Relaxed surfaces of MgB7 (Imma)

Miller indices refer to the conventional cell with roughly a = 6.0 Å, b = 10.5 Å, c = 8.1 Å. A slab's termination, or an adsorbate's site, needn't be the most stable one. Unless it was free, the lattice is the bulk crystal's, which may come from another functional.

A (211) slab (112 B and 16 Mg atoms), relaxed in r2SCAN+rVV10:
128
Lattice="7.2383 0 0 -2.978 12.855 0 0 0 24.9744" pbc="T T F"
Mg 1.338 12.238 7.198
B -0.24 5.135 7.518
B 0.285 6.665 7.503
B 5.138 1.546 7.617
B 6.382 0.506 7.695
Mg 0.104 2.829 7.836
B 1.463 9.545 7.773
B 3.723 11.82 7.756
B 3.354 1.348 7.861
B 5.625 5.991 7.893
B 0.354 8.273 7.985
B 4.603 8.943 7.984
Mg 3.41 6.767 8.096
B -1.373 7.866 8.109
B 2.733 2.88 8.39
B 2.42 10.717 8.375
B 3.818 4.34 8.497
B 3.029 9.085 8.511
B 4.54 2.749 8.615
B 4.2 10.461 8.597
B 0.848 5.421 8.892
Mg -0.66 10.476 8.868
B 2.964 0.043 9.046
B -0.885 5.111 9.209
B 1.119 7.188 9.182
B 2.184 4.359 9.275
B 6.987 0.36 9.406
B 5.562 6.755 9.532
B 3.352 1.737 9.597
B -0.41 7.986 9.637
B 1.414 11.502 9.608
B 5.113 4.02 9.722
B 2.586 8.006 9.832
B 1.904 2.718 10.023
B 4.401 11.525 9.996
B -1.558 12.784 10.038
B 3.684 5.009 10.105
B -0.078 6.297 10.213
B 4.868 2.393 10.373
B 4.1 6.683 10.44
B 2.832 12.325 10.397
B 0.649 1.513 10.472
B 6.094 1.25 10.727
Mg 4.496 8.903 10.837
B 0.977 10.425 11.015
B 2.492 4.015 11.061
B -0.077 8.985 11.067
Mg 0.658 12.85 11.114
Mg 2.107 6.399 11.152
B 1.755 8.813 11.217
B 3.275 2.422 11.253
B 4.319 3.823 11.329
Mg -0.183 3.909 11.384
B -1.819 11.605 11.479
B 3.628 11.342 11.671
B 1.424 0.519 11.775
B 0.09 6.194 11.9
B -0.59 10.46 11.967
B 5.861 0.099 12.101
B -0.108 1.336 12.182
B 4.313 6.539 12.204
B 2.377 10.156 12.206
B 0.599 7.865 12.284
B 1.728 4.741 12.447
B 2.797 1.402 12.528
B 0.948 11.134 12.691
B 4.633 4.807 12.793
B -0.83 8.843 12.768
B -2.766 12.46 12.77
B -1.336 6.045 12.874
B 2.137 8.539 13.008
B 1.457 12.805 13.075
B 3.1 5.625 13.199
B 5.157 7.657 13.304
B 3.366 7.394 13.495
Mg 4.708 2.234 13.59
B 0.206 2.321 13.646
B 1.25 3.722 13.722
B -0.208 10.185 13.757
Mg -0.56 12.6 13.823
B 2.033 2.129 13.914
Mg 0.889 6.149 13.861
B 1.623 10.014 13.907
B 0.57 8.574 13.959
Mg 4.289 10.096 14.138
B 5.669 4.894 14.248
B 3.876 4.631 14.503
B -2.553 12.316 14.535
B -0.343 3.751 14.601
B -1.285 6.674 14.577
B 1.625 12.702 14.762
B 0.841 1.134 14.869
B 3.105 6.215 14.936
B 2.62 3.426 14.951
B 4.385 7.474 14.979
B -1.039 10.993 15.142
B 6.65 2.124 15.253
B 1.957 11.013 15.337
B 1.173 4.407 15.377
B 0.133 7.497 15.367
B 3.223 12.244 15.443
B 4.776 5.784 15.569
B 2.341 1.785 15.7
B 5.41 1.033 15.765
B 0.428 11.811 15.792
B 1.561 6.1 15.928
B 3.677 0.723 16.083
Mg 2.207 8.522 16.106
B -0.016 3.395 16.36
B 4.585 8.538 16.378
B 0.707 1.804 16.478
B -1.482 9.914 16.463
B 1.792 3.264 16.585
B -0.873 8.282 16.599
B 2.92 11.133 16.866
Mg -1.863 12.232 16.878
B 4.182 10.056 16.991
B 1.193 10.726 16.99
B 6.138 0.153 17.081
Mg 4.42 3.315 17.138
B 1.171 4.796 17.113
B 5.063 7.179 17.218
B 0.083 9.454 17.201
B 5.381 5.638 17.279
B -0.613 4.598 17.358
B 4.765 1.009 17.457
B 1.261 12.334 17.472
Mg 0.209 6.761 17.777

A (112) slab (112 B and 16 Mg atoms), relaxed in r2SCAN+rVV10 with the first 50 atoms held:
128
Lattice="7.2383 0 0 -2.1844 10.887 0 0 0 26.9274" pbc="T T F"
B 2.614 2.116 11.1
B 4.392 1.805 11.162
B 2.358 3.919 11.166
B 3.935 4.745 11.237
B 5.169 3.413 11.275
B 1.358 1.029 11.633
B -1.499 7.529 11.601
B 5.639 0.612 11.667
B 0.943 4.767 11.723
B 5.275 9.201 11.754
B 1.424 7.714 11.861
Mg -1.092 5.443 12.008
B 3.63 3.173 12.155
B -0.221 1.686 12.261
B 4.111 6.12 12.293
B -0.585 10.275 12.349
B 6.553 3.358 12.414
B 3.696 9.858 12.382
B -0.115 7.474 12.74
B 1.119 6.142 12.778
B 2.695 6.968 12.85
B 2.44 8.771 12.915
B 0.662 9.082 12.853
B 6.25 0.484 13.328
B 0.837 0.756 13.341
B 5.232 9.981 13.394
Mg 3.524 0.858 13.533
Mg 4.922 7.64 13.601
Mg 1.265 3.535 13.669
B 4.611 5.3 13.808
B 3.952 3.637 13.861
B 5.778 3.909 13.874
B 1.943 6.198 14.349
B 0.165 6.509 14.286
B -0.09 8.312 14.352
B 1.486 9.139 14.424
B 2.72 7.806 14.461
B 5.475 1.035 14.788
B 6.148 5.422 14.82
B 5.01 2.707 14.941
B 3.19 5.005 14.853
B -1.506 9.16 14.909
B 1.16 1.22 15.047
Mg 3.697 9.837 15.194
B 1.181 7.566 15.341
B 4.568 6.079 15.448
B 6.389 3.781 15.535
B 1.662 10.513 15.479
B 3.431 3.365 15.569
B 4.104 7.751 15.601
Mg 0.878 9.437 7.05
Mg 5.883 3.462 7.418
B 0.097 7.386 7.435
B -0.663 5.782 7.521
Mg 4.111 5.81 7.582
B 1.006 6.06 7.652
B 4.589 8.266 8.136
B 2.938 8.515 8.082
Mg 1.355 1.026 8.158
B 2.586 10.337 8.341
B 1.631 7.473 8.44
B -1.885 9.808 8.366
B 6.36 0.195 8.486
B 0.737 3.068 8.516
B -1.33 7.177 8.49
B 0.416 4.754 8.592
B 3.86 3.393 8.664
B 3.348 0.155 8.802
B 6.607 1.844 9.039
B 0.061 8.216 9.055
B 1.853 5.815 9.152
B 3.818 9.537 9.187
B -0.266 9.914 9.172
B 6.127 5.504 9.252
B 2.295 3.04 9.431
B 3.517 1.756 9.514
B 5.117 2.588 9.639
B 3.08 4.66 9.676
B 4.864 4.398 9.771
B -0.691 7.002 10.138
B 0.427 5.589 10.223
B 1.101 7.241 10.153
Mg 3.78 7.325 10.344
Mg 0.204 3.182 10.53
B 7.06 0.866 10.559
Mg 1.65 9.782 10.602
B 4.223 10.128 10.738
B -1.182 10.424 10.657
B 6.869 0.976 15.921
B -1.301 10.545 15.935
B 2.451 0.497 16.02
B 2.181 2.308 16.099
B 0.39 2.607 16.059
B 3.786 4.871 16.543
B 5.601 5.106 16.465
B 4.942 3.498 16.61
Mg 4.65 1.144 16.677
Mg 0.905 5.634 16.652
B 2.189 9.694 16.999
B 1.478 8.068 17.063
Mg -1.347 8.304 17.145
B 3.287 8.278 17.071
B 4.985 10.862 17.449
B -0.447 10.615 17.509
B -0.363 1.809 17.561
B 2.521 1.398 17.716
B 1.261 2.678 17.652
B 2.776 5.367 18.04
B 5.963 5.76 18.004
B 0.737 9.473 18.035
B 3.744 9.79 18.004
B 2.471 7.045 18.145
B 0.969 1.08 18.212
B 5.379 2.475 18.188
B 5.585 4.143 18.428
B 1.404 4.264 18.377
B 4.071 1.362 18.64
B 4.387 5.397 18.551
B 2.167 10.545 18.625
B -0.021 4.912 18.718
B 3.909 8.067 18.738
B 0.891 7.785 18.771
B 5.197 6.97 18.98
Mg 3.342 3.426 19.137
B -0.425 6.779 19.054
B 2.412 7.95 19.609
B 1.491 9.243 19.569
B 3.084 9.392 19.556

A (123) slab (140 B and 20 Mg atoms), relaxed in r2SCAN+rVV10 with the first 61 atoms held:
160
Lattice="7.2383 0 0 2.605 15.6089 0 0 0 25.2621" pbc="T T F"
B 1.358 0.931 10.57
B 3.63 3.136 10.643
B 1.119 6.17 10.647
B 5.639 0.529 10.688
B 6.553 3.37 10.859
B 7.017 1.702 11.051
Mg 4.922 7.804 11.147
B 2.826 13.907 11.243
B 3.29 12.239 11.434
B 8.724 9.439 11.646
B 4.204 15.079 11.605
B 7.148 8.615 11.745
B 6.214 12.473 11.65
B 8.485 14.678 11.723
B 4.611 5.555 11.827
B 7.404 6.837 12.048
B 2.72 8.142 11.955
Mg 1.265 3.8 12.051
B 5.732 9.56 12.117
B 3.952 3.939 12.218
B 5.778 4.208 12.175
B 1.943 6.546 12.173
B 6.25 0.744 12.341
B 0.837 1.012 12.297
Mg 3.697 10.28 12.258
B 5.451 14.014 12.342
B 8.901 11 12.399
Mg 3.524 1.151 12.465
B 7.229 13.723 12.467
B 4.675 12.418 12.561
B 2.783 15.005 12.689
B 6.148 5.882 12.793
B 7.485 11.945 12.771
B 3.19 5.481 12.91
B 8.419 8.087 12.865
B 5.909 11.121 12.869
B 4.104 8.322 13.081
B 4.568 6.654 13.273
Mg 2.473 12.756 13.369
B 5.01 3.249 13.465
B 5.475 1.581 13.657
B 6.389 4.422 13.828
B 1.16 1.815 13.873
B 3.431 4.021 13.946
B 6.275 14.391 13.869
B 2.162 10.507 14.049
B 4.699 13.567 13.967
B 7.509 13.094 14.178
Mg 6.054 8.751 14.273
B 4.955 11.788 14.271
B 3.283 14.511 14.34
B 1.503 8.89 14.441
B 3.329 9.159 14.398
B 6.733 11.497 14.396
B 5.626 5.963 14.52
Mg 8.487 15.231 14.48
B 3.847 0.343 14.621
B 7.636 3.357 14.565
B 3.801 5.695 14.563
B 2.175 3.065 14.69
Mg 1.076 6.103 14.688
Mg 7.539 8.595 6.949
B 8.955 15.037 7.318
Mg 1.242 0.418 7.457
B 3.747 2.669 7.52
B 6.096 4.964 7.512
B 1.924 5.336 7.525
B 4.947 11.213 7.589
B 5.982 9.962 7.698
B 2.919 13.838 7.705
B 7.398 14.614 7.677
B 6.573 6.509 7.842
B 4.219 9.728 7.787
B 2.993 4.11 7.938
B 8.351 6.719 7.909
B 2.196 12.283 7.888
B 7.86 12.37 7.892
B 4.863 3.869 8.022
B 5.904 15.133 7.966
B 6.258 0.892 8.085
Mg 3.601 7.271 8.061
B 2.25 2.474 8.182
B 7.628 5.165 8.23
B 5.084 2.069 8.34
B 6.45 11.597 8.321
B 3.477 1.205 8.416
B 3.476 11.265 8.436
B 4.522 14.113 8.485
Mg 7.295 2.955 8.571
B 8.639 13.79 8.608
B 4.885 12.434 8.778
B 5.269 8.986 9.013
B 5.737 7.321 9.176
B 6.666 10.114 9.373
B 3.895 4.503 9.453
B 1.402 7.539 9.456
B 3.687 9.772 9.503
B 7.074 0.607 9.631
B 2.298 3.646 9.582
B 5.154 3.185 9.76
B 2.602 1.864 9.874
B 0.902 4.57 9.94
Mg 6.538 14.053 9.883
B 3.586 14.881 9.906
B 4.379 1.58 9.973
Mg 6.139 5.348 10.044
B 7.885 9.056 10.125
B 4.1 11.442 10.11
Mg 8.79 11.409 10.06
B 5.901 11.674 10.066
B 9.016 14.616 10.06
B 4.091 6.065 10.156
B 2.431 8.789 10.246
B 7.111 7.473 10.344
B 5.228 10.082 10.451
B 2.687 7.004 10.556
B 6.852 1.759 14.789
B 2.44 1.285 14.99
B 4.962 4.392 14.963
B 3.707 10.804 14.971
B 0.851 0.45 15.076
B 8.001 10.466 15.15
B 5.964 13.032 15.059
B 8.909 13.256 15.327
Mg 4.599 2.147 15.446
B 2.172 11.589 15.474
B 2.557 8.207 15.725
B 6.026 6.862 15.939
B 2.924 6.516 15.968
B 3.962 9.34 16.036
B 6.87 2.908 16.212
B 1.271 3.762 16.16
B 8.246 9.03 16.2
B 6.979 15.461 16.324
B 7.133 1.059 16.507
B 2.511 2.498 16.499
Mg 3.656 13.432 16.509
B 1.689 0.845 16.605
B 5.279 8.332 16.643
B 5.427 3.744 16.694
B 1.443 5.441 16.7
B 4.475 6.771 16.733
B 3.302 10.902 16.709
B 6.109 13.818 16.662
B 8.165 14.057 16.726
B 5.638 5.428 16.775
B 6.934 8.089 16.773
B 8.76 10.64 16.837
B 7.294 6.273 16.872
Mg 5.685 10.93 16.897
B 0.946 2.295 17.021
B 5.433 15.294 16.955
B 2.583 9.329 17.122
B 5.878 0.059 17.222
Mg 3.467 4.73 17.341
B 4.093 2.609 17.409
B 4.606 1.078 17.53
B 7.055 12.99 17.649
B 7.978 11.765 17.673
Mg 1.832 7.4 17.966

A (112) slab (112 B and 16 Mg atoms), relaxed in r2SCAN+rVV10 with the first 47 atoms held:
128
Lattice="7.2383 0 0 -2.1844 10.887 0 0 0 26.9988" pbc="T T F"
B 2.72 7.806 11.207
B 1.486 9.139 11.17
B 5.475 1.035 11.534
B 3.19 5.005 11.599
B 6.148 5.422 11.566
B 5.01 2.707 11.686
B -1.506 9.16 11.655
B 1.16 1.22 11.793
Mg 3.697 9.837 11.94
B 1.181 7.566 12.087
B 4.568 6.079 12.193
B 1.662 10.513 12.225
B 3.431 3.365 12.314
B 6.389 3.781 12.281
B 4.104 7.751 12.346
B 6.859 0.981 12.673
B -1.33 10.535 12.71
B 2.431 0.475 12.782
B 2.175 2.277 12.848
B 0.397 2.588 12.785
B 4.968 3.487 13.327
B 3.801 4.877 13.261
B 5.626 5.149 13.273
Mg 4.657 1.146 13.533
Mg 1.076 5.251 13.466
Mg -1.184 7.928 13.601
B 2.162 9.693 13.74
B 1.503 8.031 13.793
B 3.329 8.302 13.806
B 7.139 0.015 14.219
B -0.355 1.818 14.284
B -0.506 10.591 14.281
B 2.455 1.312 14.394
B 1.221 2.645 14.356
B 3.026 5.428 14.72
B 5.468 2.667 14.842
B 0.741 9.398 14.786
B 3.699 9.815 14.752
B 2.562 7.1 14.873
B 5.949 5.614 14.98
Mg 3.433 3.343 15.127
B 0.916 1.072 15.274
B 1.398 4.019 15.411
B 2.119 10.473 15.38
B 3.84 1.258 15.533
B 0.982 7.758 15.501
B 3.94 8.174 15.467
Mg 3.155 0.121 6.856
Mg 0.553 2.992 7.01
B -0.073 0.902 7.355
B -1.175 10.405 7.447
B 4.366 10.308 7.6
B 4.378 1.846 7.995
B 2.689 2.082 8.069
B 5.118 3.375 8.169
B 2.363 3.902 8.221
Mg 6.143 5.406 8.188
B 3.945 4.634 8.279
B 5.666 0.698 8.364
B 1.409 0.997 8.429
B 5.507 7.476 8.485
B 5.266 9.165 8.506
B 0.93 4.55 8.733
B 4.195 6.287 8.903
B 1.373 7.734 8.89
B -0.183 1.731 8.993
B 3.627 3.094 9.079
B -0.511 3.431 9.116
B 3.677 9.892 9.122
B -0.597 10.237 9.133
B -0.181 7.427 9.409
B 1.078 6.127 9.464
B 2.707 6.976 9.544
B 0.618 9.096 9.628
B 2.432 8.814 9.668
B 6.251 0.521 10.065
B 0.824 0.736 10.087
Mg 3.632 0.697 10.124
B 5.209 9.984 10.146
Mg 1.479 3.185 10.442
B 4.638 5.271 10.503
Mg 4.943 7.599 10.462
B 5.805 3.934 10.593
B 3.981 3.646 10.659
B 0.157 6.49 11.025
B 1.952 6.18 11.059
B -0.1 8.305 11.109
B 5.667 4.044 15.876
B 4.419 5.369 15.863
B -0.001 4.88 15.955
B -0.264 6.69 16.044
B 5.184 6.995 16.011
B 3.163 9.535 16.388
B 1.348 9.263 16.483
Mg -1.488 9.915 16.537
Mg 2.199 5.557 16.623
B 2.509 7.902 16.564
Mg 5.752 1.618 16.86
B 1.926 3.192 16.937
B 1.233 1.55 16.986
B 3.038 1.778 16.992
B -0.722 4.093 17.446
B 4.709 4.361 17.383
B 4.434 6.19 17.519
B -1.181 7.049 17.61
B 0.071 5.759 17.656
B 3.461 3.294 17.93
B 3.552 10.118 17.929
B 0.499 2.957 17.963
B 0.372 9.747 17.984
B 2.235 0.533 18.074
B 2.941 6.893 18.148
B 5.758 5.44 18.213
B -1.019 8.647 18.332
B 3.186 8.534 18.525
B 1.907 4.033 18.581
B 1.605 5.72 18.593
B 1.974 9.803 18.578
B 0.673 1.271 18.679
B 3.656 1.599 18.66
B 4.805 9.317 18.706
B 4.964 0.484 18.909
B 6.602 0.242 19.001
Mg 0.934 7.787 19.056
B 2.159 1.47 19.506
B 1.157 2.765 19.62
B 2.873 2.926 19.554
Mg 5.993 2.338 19.992

A (001) slab (84 B and 12 Mg atoms), relaxed in r2SCAN+rVV10 with the first 32 atoms held:
96
Lattice="5.9542 0 0 0 10.4219 0 0 0 25.8636" pbc="T T F"
Mg 1.489 2.605 11.207
Mg 4.466 2.605 11.207
B 2.977 0.86 11.803
B 2.977 4.351 11.803
B 2.05 5.877 11.909
B 3.904 5.877 11.909
B 2.05 9.756 11.909
B 3.904 9.756 11.909
Mg 0 7.816 12.133
B 0 1.475 12.296
B 0 3.736 12.296
B 1.506 0.814 12.869
B 4.448 0.814 12.869
B 1.506 4.397 12.869
B 4.448 4.397 12.869
B 2.977 6.944 13.033
B 2.977 8.689 13.033
B 2.977 1.733 13.428
B 2.977 3.478 13.428
B 1.506 6.025 13.592
B 4.448 6.025 13.592
B 1.506 9.608 13.592
B 4.448 9.608 13.592
B 0 6.686 14.165
B 0 8.947 14.165
Mg 0 2.605 14.328
B 2.05 0.666 14.552
B 3.904 0.666 14.552
B 2.05 4.545 14.552
B 3.904 4.545 14.552
B 2.977 6.071 14.657
B 2.977 9.562 14.657
Mg 1.358 7.816 7.032
Mg 4.596 7.816 7.032
B 0 6.041 7.736
B 0 9.592 7.736
B 0.828 0.642 7.954
B 5.126 0.642 7.954
Mg 2.977 2.605 7.992
B 0.828 4.569 7.954
B 5.126 4.569 7.954
B 2.977 6.953 8.477
B 2.977 8.68 8.477
B 1.501 6.045 8.748
B 4.453 6.045 8.748
B 1.501 9.587 8.748
B 4.453 9.587 8.748
B 0 1.733 9.053
B 0 3.477 9.053
B 0 6.959 9.364
B 0 8.674 9.364
B 1.507 0.807 9.539
B 4.448 0.807 9.539
B 1.507 4.404 9.539
B 4.448 4.404 9.539
B 2.977 1.484 10.123
B 2.977 3.727 10.123
B 0.927 5.901 10.474
B 5.027 5.901 10.474
B 0.927 9.732 10.474
B 5.027 9.732 10.474
B 0 0.83 10.62
B 0 4.381 10.62
Mg 2.977 7.816 10.626
Mg 1.465 7.816 15.305
Mg 4.49 7.816 15.305
B 0 6.033 15.85
B 0 9.6 15.85
Mg 2.977 2.605 15.9
B 0.929 0.691 15.985
B 5.025 0.691 15.985
B 0.929 4.52 15.985
B 5.025 4.52 15.985
B 2.977 6.675 16.328
B 2.977 8.958 16.328
B 1.508 6.006 16.913
B 4.446 6.006 16.913
B 1.508 9.626 16.913
B 4.446 9.626 16.913
B 0 1.768 17.101
B 0 3.443 17.101
B 0 6.948 17.415
B 0 8.685 17.415
B 1.529 0.872 17.726
B 4.425 0.872 17.726
B 1.529 4.339 17.726
B 4.425 4.339 17.726
B 2.977 1.76 18.024
B 2.977 3.451 18.024
Mg 2.977 7.816 18.386
B 0 0.778 18.512
B 0 4.433 18.512
B 0.826 5.831 18.504
B 5.128 5.831 18.504
B 0.826 9.802 18.504
B 5.128 9.802 18.504

A (101) slab (84 B and 12 Mg atoms), relaxed in r2SCAN+rVV10 with the first 47 atoms held:
96
Lattice="7.2383 0 0 -0.2645 7.2335 0 0 0 30.0092" pbc="T T F"
B 2.498 3.764 11.607
B -0.081 6.251 11.607
B 7.116 0.833 11.738
B 4.324 3.525 11.738
Mg 7.011 3.519 11.956
B 2.802 0.781 12.053
B 4.165 6.445 12.053
Mg 2.13 5.963 12.607
B 1.723 3.912 13.16
B 0.095 5.482 13.16
Mg 4.752 1.175 13.257
B 0.201 1.168 13.475
B 4.647 3.86 13.475
B 2.027 0.929 13.606
B 4.342 5.676 13.606
B 1.259 2.479 14.034
B 5.918 4.965 14.034
B 3.108 4.463 14.159
B 0.595 6.886 14.159
B 6.918 2.165 14.888
B 5.662 3.376 14.888
B 6.677 0.377 14.968
B 2.637 1.776 15.041
B 3.884 3.069 14.968
Mg 0.906 4.693 15.005
B 5.165 6.317 15.041
B 3.388 6.011 15.122
B 2.132 7.222 15.122
B 1.216 2.501 15.85
B 5.942 4.924 15.85
B 3.132 4.421 15.975
B 0.552 6.908 15.975
B 0.049 1.224 16.403
B 4.708 3.711 16.403
B 1.875 0.985 16.534
B 4.403 5.526 16.534
Mg 4.562 0.978 16.752
B 1.716 3.905 16.849
B 0.088 5.474 16.849
Mg 6.92 3.423 17.403
B 6.512 1.372 17.956
B 4.885 2.942 17.956
Mg 2.038 5.868 18.053
B 2.198 1.32 18.271
B 4.726 5.861 18.271
B 1.893 3.136 18.402
B 6.552 5.623 18.402
Mg 1.877 5.701 7.626
B 3.007 0.564 8.465
B 3.941 6.642 8.465
B 2.618 3.716 8.735
B -0.133 6.369 8.735
B 7.095 0.755 9.021
B 4.247 3.501 9.021
B 1.443 0.235 9.232
B 3.261 2.161 9.211
B 3.669 5.067 9.232
B 5.528 6.954 9.211
B 2.097 4.694 10.141
B 0.863 5.883 10.141
B 0.666 1.641 10.248
B 1.877 2.898 10.17
B 5.102 4.342 10.248
B 6.315 5.598 10.17
Mg 3.791 0.178 10.346
B 6.096 1.324 10.296
B 4.851 2.524 10.296
B 1.432 0.222 11.062
B 3.657 5.056 11.062
B 3.252 2.23 11.186
B 5.597 6.948 11.186
B 3.454 2.438 18.824
B 5.797 7.158 18.824
B 0.647 1.917 18.957
B 5.379 4.334 18.957
Mg 5.549 2.002 19.648
B 3.212 0.83 19.695
B 4.199 6.857 19.695
B 1.425 0.511 19.783
B 2.731 3.796 19.834
B 3.946 5.059 19.783
B -0.057 6.484 19.834
B 0.94 3.486 19.872
B 6.936 4.684 19.872
B 3.508 2.408 20.747
B 5.766 7.211 20.747
B 0.662 1.877 20.789
B 5.338 4.346 20.789
B 2.261 1.277 21.15
B 4.68 5.923 21.15
B 1.952 2.969 21.236
B 6.383 5.675 21.236
B 6.312 1.582 21.529
B 5.101 2.749 21.529
Mg 4.232 0.636 22.336
Mg -0.039 3.713 22.307

A (123) slab (140 B and 20 Mg atoms), relaxed in r2SCAN+rVV10 with the first 53 atoms held:
160
Lattice="7.2383 0 0 2.605 15.6089 0 0 0 25.337" pbc="T T F"
Mg 3.524 1.151 10.701
B 7.229 13.723 10.703
B 4.675 12.418 10.797
B 2.783 15.005 10.925
B 6.148 5.882 11.029
B 7.485 11.945 11.007
B 3.19 5.481 11.147
B 8.419 8.087 11.101
B 5.909 11.121 11.106
B 4.104 8.322 11.317
B 4.568 6.654 11.509
Mg 2.473 12.756 11.605
B 5.01 3.249 11.701
B 5.475 1.581 11.893
B 1.16 1.815 12.109
B 6.389 4.422 12.064
B 6.275 14.391 12.105
B 3.431 4.021 12.182
B 4.699 13.567 12.204
B 2.162 10.507 12.285
B 7.509 13.094 12.414
Mg 6.054 8.751 12.509
B 4.955 11.788 12.507
B 3.329 9.159 12.634
B 6.733 11.497 12.632
B 3.283 14.511 12.576
B 1.503 8.89 12.677
Mg 8.487 15.231 12.717
B 7.636 3.357 12.801
B 3.801 5.695 12.799
B 5.626 5.963 12.756
B 3.847 0.343 12.857
B 2.175 3.065 12.926
Mg 1.076 6.103 12.924
B 6.859 1.76 13.019
B 4.968 4.347 13.148
B 2.431 1.287 13.23
B 0.855 0.463 13.328
B 3.699 10.833 13.251
B 5.97 13.039 13.324
B 7.979 10.432 13.369
B 8.894 13.273 13.54
B 2.119 11.605 13.732
Mg 4.657 2.098 13.828
B 2.562 8.2 13.924
B 3.026 6.532 14.116
B 1.221 3.733 14.328
B 5.949 6.766 14.332
B 3.94 9.373 14.287
B 6.883 2.909 14.426
B 8.221 8.972 14.404
B 6.952 15.458 14.508
B 2.455 2.436 14.636
Mg 0.642 2.515 7.04
B 4.908 8.834 7.394
B 5.468 7.321 7.541
Mg 6.138 5.225 7.696
B 7.065 0.599 7.827
B 3.675 9.869 7.758
B 1.368 7.641 7.961
B 6.767 10.359 7.953
Mg 6.721 13.984 8.088
B 2.698 1.863 8.234
B 2.31 3.684 8.211
Mg 8.912 11.507 8.227
B 8.951 14.637 8.239
B 5.125 3.2 8.338
B 3.963 4.512 8.262
B 4.134 6.193 8.271
B 4.107 11.432 8.307
B 5.907 11.731 8.326
B 3.37 14.975 8.325
B 4.333 1.625 8.364
B 0.897 4.458 8.439
B 7.842 9.103 8.383
B 7.038 7.443 8.479
B 2.43 8.852 8.492
B 5.233 10.096 8.637
B 1.387 0.902 8.791
B 1.046 6.167 8.817
B 2.687 7.012 8.758
B 5.632 0.591 8.9
B 6.727 3.415 9.028
B 3.572 3.071 9.109
B 7.046 1.725 9.258
Mg 4.966 7.798 9.511
B 2.793 13.895 9.49
B 3.324 12.274 9.638
B 4.222 15.03 9.832
B 8.699 9.448 9.92
B 6.204 12.47 9.915
B 4.612 5.524 10.014
B 7.121 8.624 10.012
B 8.478 14.707 9.98
B 2.715 8.143 10.192
B 7.377 6.83 10.273
B 5.797 4.217 10.384
B 1.934 6.525 10.377
B 5.738 9.575 10.381
Mg 3.69 10.285 10.435
B 0.85 1.005 10.523
Mg 1.34 3.613 10.514
B 3.965 3.964 10.509
B 6.276 0.757 10.556
B 8.881 11.008 10.635
B 5.446 14.002 10.59
B 7.15 1.128 14.735
B 5.494 3.856 14.783
B 1.681 0.863 14.856
B 3.159 10.868 14.907
Mg 5.666 11.287 14.915
B 6.254 13.846 14.91
Mg 3.461 14.07 14.921
B 8.066 14.075 14.861
Mg 3.445 4.568 14.978
B 1.395 5.291 15.03
B 5.191 8.341 15.044
B 8.592 10.634 15.049
B 4.42 6.719 15.229
B 6.989 8.035 15.153
B 7.249 6.245 15.404
B 2.508 9.301 15.405
B 5.908 0.147 15.464
B 5.676 5.43 15.504
B 0.907 2.386 15.556
B 5.497 15.413 15.593
B 3.839 2.589 15.809
B 4.309 0.939 15.952
Mg 2.212 7.012 15.974
B 7.242 13.054 16.15
B 3.529 11.74 16.291
B 7.553 11.392 16.394
B 6.06 8.715 16.593
B 5.656 13.893 16.629
B 8.699 14.191 16.556
B 1.915 4.747 16.739
B 4.431 7.861 16.664
B 4.698 6.039 16.932
B 7.312 7.445 16.925
B 5.246 0.015 17.044
B 6.528 5.809 17.04
B 6.201 10.418 16.959
B 1.94 11.559 16.962
B 2.734 13.143 17.048
B 1.083 3.249 17.091
B 3.109 3.516 17.118
Mg 5.601 3.587 17.13
B 3.109 10.298 17.114
B 2.971 8.652 17.179
B 4.804 11.197 17.2
B 4.358 12.967 17.173
B 6.215 15.488 17.25
B 7.176 14.189 17.381
B 5.756 7.257 17.458
B 3.427 5.081 17.62
B 7.72 4.721 17.664
Mg 8.162 9.642 17.82
Mg 2.272 1.54 17.936
B 1.608 7.514 17.897
B 1.932 5.906 18.032

A (001) slab (84 B and 12 Mg atoms), relaxed in r2SCAN+rVV10:
96
Lattice="5.9542 0 0 0 10.4219 0 0 0 26.4602" pbc="T T F"
Mg 4.456 7.816 6.967
B 5.881 6.135 7.832
B 5.881 9.498 7.832
B 5.042 0.589 7.901
B 5.042 4.622 7.901
B 0.712 0.502 8.049
Mg 3.688 2.605 8.045
B 0.712 4.709 8.049
B 2.905 6.989 8.493
B 2.905 8.644 8.493
B 1.458 6.11 8.745
B 1.458 9.522 8.745
B 4.386 6.087 8.797
B 4.386 9.545 8.797
B 5.937 1.715 9.014
B 5.937 3.496 9.014
B 5.921 6.974 9.423
B 5.921 8.659 9.423
B 1.492 0.787 9.534
B 1.492 4.424 9.534
B 4.434 0.78 9.558
B 4.434 4.431 9.558
B 2.961 1.488 10.097
B 2.961 3.723 10.097
B 0.917 5.884 10.488
B 5.023 5.883 10.503
B 0.917 9.749 10.488
B 5.023 9.75 10.503
B 5.943 0.841 10.617
B 5.943 4.37 10.617
Mg 3.304 7.816 10.579
Mg 1.453 2.605 11.154
Mg 4.451 2.605 11.206
B 2.966 0.877 11.807
B 2.966 4.334 11.807
B 3.906 5.845 11.915
B 2.043 5.859 11.901
B 2.043 9.774 11.901
B 3.906 9.788 11.915
Mg 0.271 7.816 12.105
B 5.947 1.488 12.308
B 5.947 3.723 12.308
B 1.502 0.816 12.872
B 4.447 0.817 12.872
B 1.502 4.395 12.872
B 4.447 4.394 12.872
B 2.975 6.939 13.02
B 2.975 8.694 13.02
B 2.975 1.728 13.44
B 2.975 3.483 13.44
B 1.502 6.027 13.588
B 4.447 6.028 13.588
B 1.502 9.606 13.588
B 4.447 9.605 13.588
B 5.947 6.699 14.152
B 5.947 8.934 14.152
Mg 0.271 2.605 14.355
B 3.906 0.634 14.545
B 3.906 4.577 14.545
B 2.043 0.648 14.559
B 2.043 4.563 14.559
B 2.966 6.088 14.653
B 2.966 9.545 14.653
Mg 1.453 7.816 15.307
Mg 4.451 7.816 15.254
B 5.943 6.052 15.843
B 5.943 9.581 15.843
Mg 3.304 2.605 15.881
B 0.917 0.673 15.973
B 5.023 0.672 15.957
B 0.917 4.538 15.973
B 5.023 4.539 15.957
B 2.961 6.699 16.363
B 2.961 8.934 16.363
B 1.492 5.998 16.927
B 4.434 5.991 16.902
B 1.492 9.635 16.927
B 4.434 9.642 16.902
B 5.921 1.763 17.037
B 5.921 3.448 17.037
B 5.937 6.926 17.446
B 5.937 8.707 17.446
B 1.458 0.899 17.716
B 4.386 0.877 17.663
B 1.458 4.312 17.716
B 4.386 4.334 17.663
B 2.905 1.778 17.967
B 2.905 3.433 17.967
B 0.712 5.713 18.411
Mg 3.688 7.816 18.416
B 0.712 9.92 18.411
B 5.881 0.924 18.628
B 5.881 4.287 18.628
B 5.042 5.8 18.559
B 5.042 9.833 18.559
Mg 4.456 2.605 19.493
